Relaxed structures from a DFT study of Sb substituting for Si at the metastable form of the coincidence interface of Si-terminated NiSi2(111) with O-terminated α-quartz SiO2(0001)

They can include metastable forms and reference structures, such as a clean host or a free molecule. Learned potentials proposed many of the starting structures, and made any amorphous part.

A periodic cell (Ni37O48SbSi93), relaxed in r2SCAN with the first 33 atoms held:
179
Lattice="9.52 3.2978 0 -7.616 6.5957 0 -0.1649 -0.3403 27.5244" pbc="T T T"
Si -4.725 6.438 22.574
Si 0.007 7.894 22.567
Si -1.216 3.281 22.749
Si 3.422 4.505 22.912
O 3.299 1.285 23.177
O 0.062 6.481 23.345
O -1.65 4.631 23.546
O 7.673 2.518 23.643
O -0.281 2.346 23.702
O 2.869 5.795 23.733
O -5.008 5.403 23.787
O 3.897 3.492 24.135
Si -0.904 5.771 24.498
Si 3.814 1.872 24.638
Si 0.181 2.374 25.287
Si 2.185 5.782 25.254
Si 0.182 8.958 25.283
Si -5.48 5.61 25.359
Si 5.989 5.664 25.499
Ni -1.783 7.681 25.869
Ni 2.107 1.283 26.104
Ni 4.049 4.513 26.11
Ni 0.314 4.602 26.08
Ni -1.708 1.211 26.214
Ni 2.094 7.889 26.163
Ni -3.618 4.494 26.277
Si 0.221 0.179 26.719
Si 5.904 3.304 26.705
Si 3.986 6.716 26.737
Si 2.149 3.438 26.804
Si -1.619 3.474 26.782
Si -3.626 6.698 26.785
Si 0.19 6.78 26.765
Si -1.542 8.134 0.686
Si 2.304 1.595 0.826
Si 4.207 4.82 0.812
Si 0.431 4.888 0.813
Si -1.506 1.586 0.891
Si -3.365 4.909 0.93
Si 2.292 8.185 0.863
Ni 6.115 3.725 1.603
Ni 4.22 7.042 1.597
Ni 0.371 7.089 1.64
Ni 0.398 0.496 1.66
Ni -1.458 3.784 1.676
Ni 2.317 3.779 1.687
Ni -3.413 7.101 1.676
Si 6.132 5.95 2.344
Si 0.425 2.68 2.408
Si 4.213 2.679 2.402
Si -5.317 5.968 2.357
Si -1.504 5.992 2.399
Si 2.289 5.988 2.354
Si 0.402 9.271 2.378
Si 6.12 3.759 3.917
Si 0.387 7.082 3.94
Si 4.209 7.067 3.918
Si 0.405 0.489 3.962
Si -1.479 3.785 3.964
Si 2.325 3.778 3.969
Si -3.4 7.091 3.962
Ni 4.23 2.682 4.749
Ni -5.308 5.968 4.697
Ni -1.509 5.984 4.746
Ni 2.292 5.99 4.693
Ni 6.122 5.964 4.67
Ni 0.404 9.271 4.724
Ni 0.428 2.687 4.752
Si 4.206 4.89 5.446
Si -1.492 1.584 5.458
Si 2.329 1.571 5.5
Si -3.41 4.863 5.471
Si 0.403 4.894 5.497
Si -1.494 8.179 5.523
Si 2.313 8.176 5.483
Si -5.289 5.978 7.047
Si 2.298 5.991 7.034
Si 6.12 5.964 7.007
Si 0.437 2.694 7.071
Si 4.232 2.678 7.076
Si -1.514 6.003 7.073
Si 0.414 9.266 7.058
Ni -1.478 1.586 7.749
Ni 4.2 4.888 7.729
Ni 2.347 1.574 7.815
Ni -3.409 4.852 7.782
Ni 0.392 4.918 7.812
Ni 2.33 8.174 7.792
Ni -1.492 8.186 7.858
Si 6.118 3.809 8.546
Si 0.437 0.492 8.56
Si -1.503 3.778 8.554
Si 2.314 3.786 8.568
Si 4.214 7.049 8.602
Si -3.377 7.061 8.639
Si 0.409 7.134 8.638
Si -1.409 1.581 10.085
Si 4.174 4.821 10.106
Si -3.407 4.853 10.151
Si 0.354 5.005 10.168
Si 2.321 8.235 10.18
Si 2.46 1.626 10.284
Si -1.567 8.289 10.401
Ni 0.487 0.516 10.801
Ni -1.465 3.785 10.806
Ni 2.181 3.916 10.793
Ni 6.198 3.923 10.758
Ni 4.152 7.081 10.847
Ni -3.338 6.943 10.903
Ni 0.413 7.239 10.901
Ni 4.167 2.728 11.408
Si 0.466 2.68 11.515
Si -5.296 5.996 11.603
Si 2.176 6.074 11.612
Si 8.031 2.851 11.69
Si -1.375 6.011 11.71
Sb 6.079 6.041 12.068
Ni 3.821 4.915 12.553
Si -1.1 3.038 13.18
Si 3.648 2.817 13.541
Si 8.123 4.032 13.779
Si -0.826 5.256 13.91
Si 3.767 6.226 14.228
O 2.238 2.886 14.426
O 4.6 1.869 14.508
O -0.119 0.106 14.59
O 0.659 5.102 14.633
O 2.871 7.529 14.563
O 6.831 4.161 14.822
O -1.754 6.1 14.928
O 5.11 6.356 15.146
Si 1.501 3.935 15.415
Si 2.143 8.682 15.454
Si -2.629 7.302 15.569
Si 6.177 5.294 15.793
O 0.749 8.092 16.003
O 2.677 4.748 16.238
O -3.955 6.595 16.152
O -2.154 2.929 16.355
O 0.508 3.086 16.387
O -6.421 5.812 16.667
O -1.76 7.944 16.778
O 5.286 4.505 16.882
Si -0.853 3.172 17.287
Si -4.971 6.118 17.301
Si -0.24 8.18 17.279
Si 3.771 4.556 17.454
O -0.873 4.649 17.916
O 7.492 3.017 18.006
O -4.464 4.766 18.048
O 3.469 3.157 18.159
O 0.23 7.024 18.302
O 2.463 0.706 18.37
O 3.658 5.817 18.442
O -0.93 2.068 18.451
Si -0.321 5.693 19.021
Si 4.309 7.124 19.147
Si 2.996 1.991 19.17
Si 7.936 4.062 19.156
O 3.106 7.965 19.79
O 0.917 5.059 19.857
O -1.593 6.098 19.913
O 1.738 2.543 20.006
O -0.423 0.151 20.061
O 4.272 1.569 20.063
O 6.645 4.416 20.076
O -4.148 3.375 20.272
Si 1.132 3.78 20.843
Si 2.348 8.937 20.822
Si -2.441 7.08 20.861
Si 5.913 5.412 21.132
O -0.349 3.491 21.402
O 1.322 8.004 21.648
O -3.441 6.073 21.654
O -6.079 6.448 21.694
O -1.389 7.952 21.739
O 4.649 4.739 21.892
O 2.159 4.011 22.053
O -2.578 2.56 22.282

A periodic cell (Ni37O48SbSi93), relaxed in r2SCAN with the first 33 atoms held:
179
Lattice="9.52 3.2978 0 -7.616 6.5957 0 -0.1649 -0.3403 27.5244" pbc="T T T"
Si -4.725 6.438 22.574
Si 0.007 7.894 22.567
Si -1.216 3.281 22.749
Si 3.422 4.505 22.912
O 3.299 1.285 23.177
O 0.062 6.481 23.345
O -1.65 4.631 23.546
O 7.673 2.518 23.643
O -0.281 2.346 23.702
O 2.869 5.795 23.733
O -5.008 5.403 23.787
O 3.897 3.492 24.135
Si -0.904 5.771 24.498
Si 3.814 1.872 24.638
Si 0.181 2.374 25.287
Si 2.185 5.782 25.254
Si 0.182 8.958 25.283
Si -5.48 5.61 25.359
Si 5.989 5.664 25.499
Ni -1.783 7.681 25.869
Ni 2.107 1.283 26.104
Ni 4.049 4.513 26.11
Ni 0.314 4.602 26.08
Ni -1.708 1.211 26.214
Ni 2.094 7.889 26.163
Ni -3.618 4.494 26.277
Si 0.221 0.179 26.719
Si 5.904 3.304 26.705
Si 3.986 6.716 26.737
Si 2.149 3.438 26.804
Si -1.619 3.474 26.782
Si -3.626 6.698 26.785
Si 0.19 6.78 26.765
Si -1.531 8.134 0.692
Si 2.319 1.595 0.83
Si 4.223 4.82 0.817
Si 0.445 4.885 0.821
Si -1.489 1.586 0.897
Si -3.35 4.913 0.936
Si 2.304 8.184 0.868
Ni 6.135 3.724 1.613
Ni 4.236 7.045 1.602
Ni 0.416 0.495 1.67
Ni -1.446 3.783 1.688
Ni 2.337 3.778 1.698
Ni -3.395 7.104 1.694
Ni 0.385 7.085 1.651
Si 0.442 2.681 2.418
Si 4.234 2.683 2.427
Si 6.145 5.949 2.357
Si -5.298 5.968 2.375
Si -1.488 5.991 2.421
Si 2.308 5.989 2.368
Si 0.423 9.268 2.394
Si 6.152 3.756 3.935
Si 4.236 7.072 3.93
Si 0.433 0.492 3.978
Si -1.461 3.784 3.983
Si 2.354 3.782 3.985
Si -3.371 7.1 3.985
Si 0.41 7.076 3.957
Ni -5.278 5.976 4.721
Ni 2.324 5.995 4.71
Ni 6.139 5.959 4.687
Ni 0.443 9.263 4.749
Ni 0.453 2.694 4.763
Ni 4.263 2.697 4.788
Ni -1.484 5.978 4.78
Si -1.467 1.583 5.468
Si 2.357 1.58 5.52
Si -3.387 4.855 5.502
Si 0.441 4.898 5.527
Si 4.229 4.901 5.506
Si 2.354 8.173 5.525
Si -1.46 8.178 5.55
Si 6.147 5.962 7.032
Si 0.469 2.697 7.087
Si 4.28 2.694 7.119
Si -5.251 5.989 7.073
Si -1.474 5.994 7.111
Si 2.342 5.997 7.063
Si 0.465 9.253 7.089
Ni -1.451 1.577 7.749
Ni 2.38 1.597 7.836
Ni -3.386 4.84 7.82
Ni 0.453 4.915 7.849
Ni 4.233 4.912 7.815
Ni -1.437 8.177 7.888
Ni 2.392 8.169 7.854
Si -1.45 3.772 8.544
Si 0.468 0.5 8.563
Si 6.153 3.803 8.584
Si -3.346 7.059 8.623
Si 2.354 3.797 8.66
Si 0.468 7.125 8.688
Si 4.259 7.059 8.736
Si -1.387 1.577 10.089
Si -3.367 4.842 10.203
Si 4.229 4.849 10.208
Si 0.442 4.994 10.226
Si 2.502 1.662 10.291
Si 2.419 8.22 10.255
Si -1.479 8.268 10.43
Ni 0.519 0.54 10.793
Ni -1.426 3.775 10.773
Ni 6.225 3.924 10.798
Ni 2.246 3.914 10.929
Ni -3.295 6.95 10.861
Ni 0.525 7.208 10.953
Ni 4.28 7.073 11.089
Ni 4.245 2.703 11.431
Si 0.451 2.682 11.6
Si -3.28 2.705 11.672
Si 8.085 2.843 11.708
Si -1.35 6.019 11.674
Si -5.277 6.118 11.651
Si 2.306 6.039 11.788
Ni 4.228 4.911 12.571
Si -1.381 3.05 13.098
Si 3.616 2.832 13.522
Sb -4.752 4.466 13.685
Si 8.089 4.028 13.776
Si -0.935 5.226 13.856
O 2.229 3.015 14.396
O 4.891 5.741 14.438
O 4.493 1.805 14.454
O 0.568 5.117 14.512
O 2.928 7.769 14.477
O -0.113 0.288 14.627
O 6.807 3.937 14.803
O -1.857 6.06 14.886
Si 1.336 3.963 15.379
Si 2.142 8.806 15.427
Si 5.94 5.122 15.516
Si -2.705 7.273 15.537
O 0.738 8.183 15.937
O -2.495 2.898 16.147
O 0.19 3.075 16.139
O -4.024 6.585 16.163
O 2.346 4.68 16.418
O 5.043 4.478 16.69
O -6.499 5.909 16.72
O -1.8 7.935 16.688
Si -1.154 3.068 17.08
Si -0.268 8.067 17.195
Si -5.027 6.11 17.333
Si 3.605 4.526 17.43
O -1.14 4.455 17.911
O -4.538 4.707 17.994
O 0.166 6.743 18.005
O -1.138 1.861 18.147
O 7.386 2.746 18.171
O 3.453 3.119 18.184
O 3.615 5.765 18.459
O -5.117 7.245 18.454
Si -0.434 5.542 18.89
Si 7.876 3.959 19.106
Si 4.267 7.081 19.129
Si 3.001 1.972 19.209
O 0.831 4.944 19.722
O -1.6 6.119 19.843
O 3.089 7.953 19.787
O -0.392 0.198 20.002
O 4.282 1.587 20.107
O 1.73 2.489 20.05
O 6.65 4.396 20.081
O -4.17 3.349 20.248
Si 1.119 3.768 20.811
Si -2.433 7.063 20.846
Si 2.343 8.965 20.791
Si 5.914 5.402 21.121
O -0.349 3.498 21.412
O 1.302 8.05 21.627
O -3.437 6.065 21.655
O -6.078 6.447 21.69
O -1.387 7.918 21.745
O 4.668 4.732 21.915
O 2.161 4.078 22.002
O -2.579 2.57 22.271

A slab (Ni37O48SbSi93, net moment 3.8 μB), relaxed in r2SCAN with the first 33 atoms held:
179
Lattice="9.52 3.2978 0 -7.616 6.5957 0 0 0 39.92" pbc="T T F"
Si -4.725 6.438 15.118
Si 0.007 7.894 15.111
Si -1.216 3.281 15.294
Si 3.422 4.505 15.457
O 3.299 1.285 15.722
O 0.062 6.481 15.89
O -1.65 4.631 16.091
O -0.281 2.346 16.247
O 0.057 9.114 16.187
O -5.008 5.403 16.331
O 2.869 5.795 16.277
O 3.897 3.492 16.68
Si -0.904 5.771 17.042
Si 3.814 1.872 17.183
Si 0.181 2.374 17.831
Si 2.185 5.782 17.799
Si 0.182 8.958 17.827
Si -5.48 5.61 17.904
Si 5.989 5.664 18.043
Ni -1.783 7.681 18.413
Ni 2.107 1.283 18.648
Ni 0.314 4.602 18.624
Ni 4.049 4.513 18.654
Ni 2.094 7.889 18.708
Ni -3.618 4.494 18.822
Ni 7.812 4.509 18.758
Si 5.904 3.304 19.25
Si 0.221 0.179 19.264
Si 2.149 3.438 19.348
Si -1.619 3.474 19.327
Si -3.626 6.698 19.329
Si 3.986 6.716 19.282
Si 0.19 6.78 19.31
O 2.375 9.024 6.501
O -2.168 7.37 6.629
O 0.911 4.112 6.869
O 5.608 5.747 6.88
O 2.71 2.301 7.581
O 7.409 3.977 7.659
O -0.722 0.843 8.049
Si 1.934 9.234 8.042
O 4.066 2.45 8.066
Si 1.754 3.567 8.134
Si -2.759 7.57 8.119
Si 6.479 5.284 8.16
O -3.753 6.4 8.601
O 0.889 8.161 8.629
O -2.024 3.088 8.764
O 2.729 4.641 8.852
O -6.352 6.034 9.078
O 0.666 2.998 9.197
O 5.404 4.812 9.282
O -1.662 7.818 9.283
Si -4.891 6.227 9.725
Si -0.815 3.173 9.83
Si -0.183 8.151 9.826
Si 3.929 4.663 9.932
O -0.836 4.635 10.51
O 7.403 2.963 10.626
O -4.492 4.939 10.631
O 2.665 0.953 10.653
O 3.832 3.349 10.87
O 3.708 5.946 10.889
O 0.283 7.012 10.871
O -1.086 2.078 10.987
Si 3.141 2.121 11.643
Si -0.284 5.692 11.582
Si 7.879 4.053 11.706
Si 4.325 7.209 11.659
O 3.116 7.987 12.377
O 1.821 2.611 12.457
O 0.936 5.096 12.48
O -1.554 6.095 12.496
O 4.263 1.534 12.648
O 9.095 3.484 12.596
O 6.626 4.392 12.69
O 5.385 6.705 12.79
Si 1.165 3.766 13.371
Si -2.433 7.061 13.415
Si 2.339 8.972 13.362
Si 5.902 5.452 13.666
O -0.311 3.441 13.963
O -3.43 6.055 14.232
O 1.318 8.037 14.206
O -6.096 6.475 14.271
O -1.411 7.941 14.335
O 4.644 4.796 14.465
O 2.167 3.959 14.629
O -2.599 2.597 14.846
Si -1.713 7.778 20.763
Si 2.134 1.242 20.897
Si 0.259 4.528 20.887
Si 4.04 4.471 20.884
Si 2.123 7.827 20.936
Si 7.842 4.53 20.961
Si -3.536 4.551 21.003
Ni 0.225 0.139 21.728
Ni 5.942 3.373 21.675
Ni 0.204 6.728 21.712
Ni 4.05 6.694 21.677
Ni -1.638 3.426 21.757
Ni 2.147 3.428 21.763
Ni -3.588 6.742 21.754
Si -5.491 5.616 22.437
Si 2.122 5.633 22.43
Si 5.953 5.593 22.422
Si 0.228 8.914 22.441
Si 0.252 2.324 22.469
Si 4.041 2.324 22.474
Si -1.675 5.637 22.463
Si 0.22 0.131 24.035
Si -1.665 3.425 24.045
Si 2.147 3.42 24.047
Si 5.94 3.402 23.993
Si -3.582 6.732 24.042
Si 0.217 6.718 24.017
Si 4.035 6.716 24.003
Ni 0.243 2.327 24.815
Ni 4.052 2.326 24.829
Ni -5.496 5.62 24.791
Ni -1.682 5.63 24.807
Ni 2.129 5.632 24.779
Ni 5.932 5.601 24.76
Ni 0.221 8.907 24.786
Si -3.583 4.511 25.534
Si 7.844 4.515 25.53
Si 2.147 1.229 25.577
Si 0.226 4.533 25.558
Si 4.025 4.523 25.558
Si -1.675 7.819 25.602
Si 2.123 7.818 25.565
Si 0.247 2.334 27.138
Si -5.48 5.629 27.136
Si -1.687 5.641 27.139
Si 2.122 5.624 27.125
Si 5.931 5.602 27.104
Si 0.224 8.905 27.126
Si 4.06 2.317 27.163
Ni -3.582 4.505 27.832
Ni 7.849 4.51 27.819
Ni 2.16 1.243 27.891
Ni 0.214 4.55 27.863
Ni 4.019 4.513 27.875
Ni -1.663 7.815 27.939
Ni 2.121 7.816 27.876
Si 0.252 0.137 28.636
Si -1.674 3.404 28.62
Si 2.089 3.44 28.742
Si 5.961 3.425 28.689
Si -3.569 6.701 28.711
Si 4.03 6.717 28.661
Si 0.222 6.734 28.752
Si 4.033 4.42 30.189
Si -3.559 4.462 30.195
Si 7.927 4.485 30.183
Si 0.174 4.604 30.247
Si 2.128 7.83 30.241
Si 2.258 1.281 30.319
Si -1.723 7.838 30.442
Ni 0.322 0.16 30.866
Ni -1.639 3.356 30.861
Ni 6.077 3.501 30.933
Ni 4.046 6.728 30.911
Ni -3.561 6.536 30.972
Ni 0.215 6.774 31.044
Ni 1.963 3.563 31.053
Ni 4.029 2.335 31.321
Si 6.003 5.645 31.692
Si -1.672 5.55 31.825
Si 0.317 8.992 31.838
Si -5.479 5.652 31.869
Si 2.042 5.772 31.924
Si 0.225 2.283 32.057
Ni 3.99 4.649 32.422
Si 2.788 2.752 33.099
Si -1.633 3.524 33.212
Si -7.383 6.624 33.249
Si 3.573 6.979 33.297
Sb 5.584 5.653 34.347

A slab (Ni37O48SbSi93, net moment 3.8 μB), relaxed in r2SCAN with the first 33 atoms held:
179
Lattice="9.52 3.2978 0 -7.616 6.5957 0 0 0 39.92" pbc="T T F"
Si -4.725 6.438 15.118
Si 0.007 7.894 15.111
Si -1.216 3.281 15.294
Si 3.422 4.505 15.457
O 3.299 1.285 15.722
O 0.062 6.481 15.89
O -1.65 4.631 16.091
O -0.281 2.346 16.247
O 0.057 9.114 16.187
O -5.008 5.403 16.331
O 2.869 5.795 16.277
O 3.897 3.492 16.68
Si -0.904 5.771 17.042
Si 3.814 1.872 17.183
Si 0.181 2.374 17.831
Si 2.185 5.782 17.799
Si 0.182 8.958 17.827
Si -5.48 5.61 17.904
Si 5.989 5.664 18.043
Ni -1.783 7.681 18.413
Ni 2.107 1.283 18.648
Ni 0.314 4.602 18.624
Ni 4.049 4.513 18.654
Ni 2.094 7.889 18.708
Ni -3.618 4.494 18.822
Ni 7.812 4.509 18.758
Si 5.904 3.304 19.25
Si 0.221 0.179 19.264
Si 2.149 3.438 19.348
Si -1.619 3.474 19.327
Si -3.626 6.698 19.329
Si 3.986 6.716 19.282
Si 0.19 6.78 19.31
O 2.368 9.024 6.498
O -2.162 7.374 6.634
O 0.92 4.121 6.865
O 5.605 5.748 6.884
O 2.717 2.309 7.579
O 7.405 3.978 7.664
O -0.724 0.845 8.047
Si 1.933 9.236 8.041
O 4.071 2.456 8.069
Si 1.759 3.574 8.132
Si -2.755 7.575 8.122
Si 6.478 5.288 8.163
O -3.749 6.404 8.602
O 0.891 8.164 8.633
O -2.022 3.092 8.764
O 2.732 4.647 8.853
O -6.349 6.038 9.071
O 0.668 3.003 9.19
O 5.406 4.819 9.29
O -1.66 7.824 9.288
Si -4.89 6.229 9.723
Si -0.812 3.177 9.827
Si -0.181 8.155 9.831
Si 3.929 4.667 9.936
O -0.832 4.638 10.508
O 7.408 2.966 10.63
O -4.494 4.938 10.627
O 2.664 0.952 10.653
O 3.83 3.349 10.87
O 3.706 5.947 10.898
O 0.283 7.015 10.876
O -1.078 2.08 10.984
Si 3.14 2.121 11.643
Si -0.283 5.693 11.583
Si 7.877 4.062 11.708
Si 4.317 7.217 11.66
O 3.104 8.004 12.361
O 1.821 2.61 12.458
O 0.937 5.096 12.48
O -1.554 6.093 12.497
O 4.264 1.534 12.647
O 9.081 3.496 12.615
O 6.615 4.411 12.677
O 5.369 6.721 12.802
Si 1.166 3.766 13.372
Si -2.433 7.061 13.414
Si 2.333 8.978 13.363
Si 5.896 5.462 13.666
O -0.311 3.441 13.963
O -3.429 6.056 14.233
O 1.32 8.035 14.207
O -6.095 6.474 14.27
O -1.409 7.942 14.333
O 4.643 4.796 14.465
O 2.167 3.958 14.629
O -2.599 2.599 14.844
Si -1.714 7.782 20.761
Si 2.13 1.245 20.897
Si 0.259 4.537 20.887
Si 4.039 4.471 20.883
Si 2.12 7.829 20.937
Si 7.846 4.53 20.963
Si -3.538 4.552 21.003
Ni 0.228 0.136 21.739
Ni -1.635 3.431 21.748
Ni 5.944 3.375 21.677
Ni -3.592 6.745 21.745
Ni 0.198 6.738 21.721
Ni 4.048 6.692 21.676
Ni 2.145 3.432 21.761
Si -5.486 5.613 22.443
Si 2.116 5.638 22.431
Si 5.958 5.598 22.42
Si 0.25 2.326 22.468
Si 4.039 2.325 22.467
Si -1.681 5.64 22.463
Si 0.228 8.921 22.459
Si 0.228 0.129 24.047
Si -1.661 3.433 24.036
Si 2.142 3.431 24.045
Si 5.939 3.41 23.995
Si -3.586 6.737 24.034
Si 0.204 6.736 24.025
Si 4.034 6.716 24.001
Ni 5.945 5.613 24.75
Ni 0.244 2.329 24.809
Ni 4.045 2.33 24.819
Ni -5.478 5.608 24.799
Ni -1.698 5.636 24.805
Ni 2.112 5.646 24.778
Ni 0.219 8.928 24.817
Si 0.21 4.537 25.547
Si 4.028 4.538 25.518
Si 2.144 1.219 25.57
Si -3.577 4.505 25.58
Si 7.847 4.538 25.564
Si -1.681 7.824 25.599
Si 2.128 7.831 25.573
Si 0.241 2.338 27.134
Si 2.107 5.645 27.118
Si 5.938 5.608 27.097
Si -1.705 5.651 27.138
Si 4.044 2.315 27.152
Si -5.461 5.612 27.153
Si 0.229 8.933 27.155
Ni 4.011 4.524 27.799
Ni 0.18 4.559 27.841
Ni 2.146 1.22 27.882
Ni -3.561 4.482 27.912
Ni 7.86 4.552 27.873
Ni -1.679 7.829 27.935
Ni 2.141 7.835 27.88
Si 2.092 3.447 28.624
Si 0.242 0.133 28.69
Si 5.933 3.458 28.654
Si -3.58 6.692 28.714
Si 4.021 6.697 28.692
Si 0.233 6.762 28.699
Si -1.66 3.424 28.761
Si 4.022 4.438 30.129
Si 7.907 4.537 30.232
Si 0.182 4.663 30.189
Si 2.243 1.279 30.289
Si -3.525 4.416 30.322
Si 2.152 7.827 30.279
Si -1.75 7.877 30.409
Ni 1.972 3.567 30.849
Ni 0.32 0.16 30.942
Ni 6.021 3.53 30.885
Ni 4.09 6.673 30.926
Ni -3.611 6.542 30.965
Ni 0.224 6.82 30.965
Ni -1.542 3.412 31.109
Ni 3.998 2.339 31.309
Si -5.512 5.548 31.765
Si -1.7 5.73 31.796
Si 0.228 9.009 31.773
Si 0.356 2.241 31.915
Si 5.935 5.561 31.915
Ni 3.753 4.615 32.335
Si 1.6 5.495 32.335
Si 2.592 2.762 32.994
Si -0.558 4.382 33.288
Si -0.253 0.229 33.372
Si -1.679 2.339 33.4
Sb 3.591 6.843 33.593

A slab (Ni37O48SbSi93, net moment 3.8 μB), relaxed in r2SCAN with the first 33 atoms held:
179
Lattice="9.52 3.2978 0 -7.616 6.5957 0 0 0 39.92" pbc="T T F"
Si -4.725 6.438 15.118
Si 0.007 7.894 15.111
Si -1.216 3.281 15.294
Si 3.422 4.505 15.457
O 3.299 1.285 15.722
O 0.062 6.481 15.89
O -1.65 4.631 16.091
O -0.281 2.346 16.247
O 0.057 9.114 16.187
O -5.008 5.403 16.331
O 2.869 5.795 16.277
O 3.897 3.492 16.68
Si -0.904 5.771 17.042
Si 3.814 1.872 17.183
Si 0.181 2.374 17.831
Si 2.185 5.782 17.799
Si 0.182 8.958 17.827
Si -5.48 5.61 17.904
Si 5.989 5.664 18.043
Ni -1.783 7.681 18.413
Ni 2.107 1.283 18.648
Ni 0.314 4.602 18.624
Ni 4.049 4.513 18.654
Ni 2.094 7.889 18.708
Ni -3.618 4.494 18.822
Ni 7.812 4.509 18.758
Si 5.904 3.304 19.25
Si 0.221 0.179 19.264
Si 2.149 3.438 19.348
Si -1.619 3.474 19.327
Si -3.626 6.698 19.329
Si 3.986 6.716 19.282
Si 0.19 6.78 19.31
O 2.367 9.024 6.498
O -2.161 7.375 6.634
O 0.92 4.12 6.866
O 5.606 5.747 6.885
O 2.717 2.308 7.579
O 7.406 3.977 7.664
O -0.723 0.845 8.047
Si 1.934 9.235 8.041
O 4.072 2.456 8.068
Si 1.76 3.574 8.132
Si -2.754 7.575 8.122
Si 6.479 5.287 8.164
O -3.748 6.404 8.602
O 0.892 8.163 8.634
O -2.021 3.091 8.764
O 2.734 4.647 8.853
O -6.348 6.037 9.071
O 0.669 3.003 9.191
O 5.407 4.818 9.29
O -1.659 7.824 9.288
Si -4.889 6.229 9.723
Si -0.811 3.177 9.827
Si -0.18 8.155 9.831
Si 3.93 4.666 9.936
O -0.831 4.639 10.508
O 7.409 2.967 10.63
O -4.493 4.938 10.627
O 2.664 0.953 10.653
O 3.831 3.349 10.87
O 3.707 5.947 10.897
O 0.284 7.016 10.877
O -1.077 2.081 10.984
Si 3.141 2.121 11.643
Si -0.283 5.693 11.583
Si 7.877 4.062 11.708
Si 4.318 7.217 11.66
O 3.104 8.004 12.361
O 1.822 2.61 12.457
O 0.937 5.096 12.48
O -1.553 6.092 12.497
O 4.264 1.533 12.647
O 9.081 3.496 12.616
O 6.615 4.411 12.677
O 5.369 6.721 12.802
Si 1.166 3.765 13.372
Si -2.433 7.06 13.414
Si 2.333 8.978 13.363
Si 5.896 5.462 13.666
O -0.311 3.441 13.963
O -3.429 6.056 14.233
O 1.32 8.035 14.207
O -6.095 6.474 14.27
O -1.41 7.941 14.333
O 4.643 4.796 14.465
O 2.167 3.958 14.629
O -2.599 2.599 14.844
Si -1.711 7.783 20.761
Si 2.133 1.246 20.897
Si 0.262 4.537 20.887
Si 4.042 4.471 20.883
Si 2.123 7.83 20.937
Si 7.849 4.531 20.963
Si -3.536 4.553 21.003
Ni 0.231 0.138 21.739
Ni -1.633 3.432 21.748
Ni 5.947 3.376 21.677
Ni -3.589 6.747 21.745
Ni 0.203 6.738 21.72
Ni 4.05 6.691 21.676
Ni 2.148 3.432 21.763
Si -5.483 5.612 22.44
Si 2.12 5.638 22.434
Si 5.96 5.598 22.42
Si 0.253 2.328 22.469
Si 4.044 2.326 22.468
Si -1.677 5.642 22.462
Si 0.231 8.922 22.458
Si 0.234 0.131 24.046
Si -1.655 3.436 24.037
Si 2.15 3.43 24.047
Si 5.946 3.41 23.995
Si -3.58 6.738 24.034
Si 0.214 6.738 24.024
Si 4.04 6.714 24.001
Ni 0.249 2.333 24.811
Ni 4.054 2.33 24.822
Ni -5.472 5.605 24.794
Ni -1.688 5.641 24.803
Ni 2.12 5.643 24.784
Ni 5.952 5.613 24.751
Ni 0.227 8.929 24.815
Si 4.036 4.536 25.523
Si 2.15 1.218 25.564
Si -3.567 4.506 25.573
Si 0.215 4.54 25.553
Si 7.855 4.537 25.564
Si -1.671 7.828 25.603
Si 2.134 7.831 25.573
Si 0.25 2.337 27.135
Si -5.454 5.607 27.147
Si 2.115 5.642 27.125
Si 5.947 5.605 27.098
Si -1.692 5.656 27.134
Si 4.055 2.315 27.155
Si 0.236 8.933 27.154
Ni 4.023 4.52 27.807
Ni 2.155 1.212 27.871
Ni -3.546 4.483 27.9
Ni 7.87 4.548 27.874
Ni 0.186 4.559 27.851
Ni -1.665 7.835 27.941
Ni 2.145 7.835 27.881
Si 2.103 3.439 28.613
Si 0.256 0.13 28.691
Si 5.943 3.458 28.676
Si -3.566 6.692 28.703
Si 4.032 6.697 28.673
Si 0.242 6.764 28.716
Si -1.657 3.418 28.761
Si 4.029 4.444 30.156
Si 7.927 4.524 30.227
Si 0.17 4.649 30.195
Si 2.259 1.269 30.277
Si -3.519 4.424 30.301
Si 2.155 7.821 30.285
Si -1.739 7.895 30.425
Ni 1.959 3.525 30.831
Ni 0.339 0.147 30.94
Ni 6.035 3.549 30.912
Ni -3.594 6.554 30.949
Ni 4.089 6.678 30.891
Ni 0.23 6.819 30.99
Ni -1.565 3.392 31.115
Ni 4.007 2.359 31.325
Si -5.483 5.554 31.754
Si -1.707 5.717 31.805
Si 0.242 9.009 31.781
Si 0.348 2.227 31.906
Si 5.911 5.593 31.977
Si 1.536 5.401 32.282
Ni 3.631 4.652 32.358
Si 2.575 2.748 32.998
Si -0.588 4.34 33.289
Si -0.212 0.195 33.368
Si -1.655 2.283 33.403
Sb 4.069 6.852 33.578
